Relaxed crystal structures

TiMn2GaN (P4/mmm), relaxed in r2SCAN:
{"group": "P4/mmm", "cell": {"a": 3.967, "c": 4.135}, "sites": [["Ga", "1a", 0, 0, 0], ["Ti", "1c", 0.5, 0.5, 0], ["Mn", "2e", 0, 0.5, 0.5], ["N", "1d", 0.5, 0.5, 0.5]]}
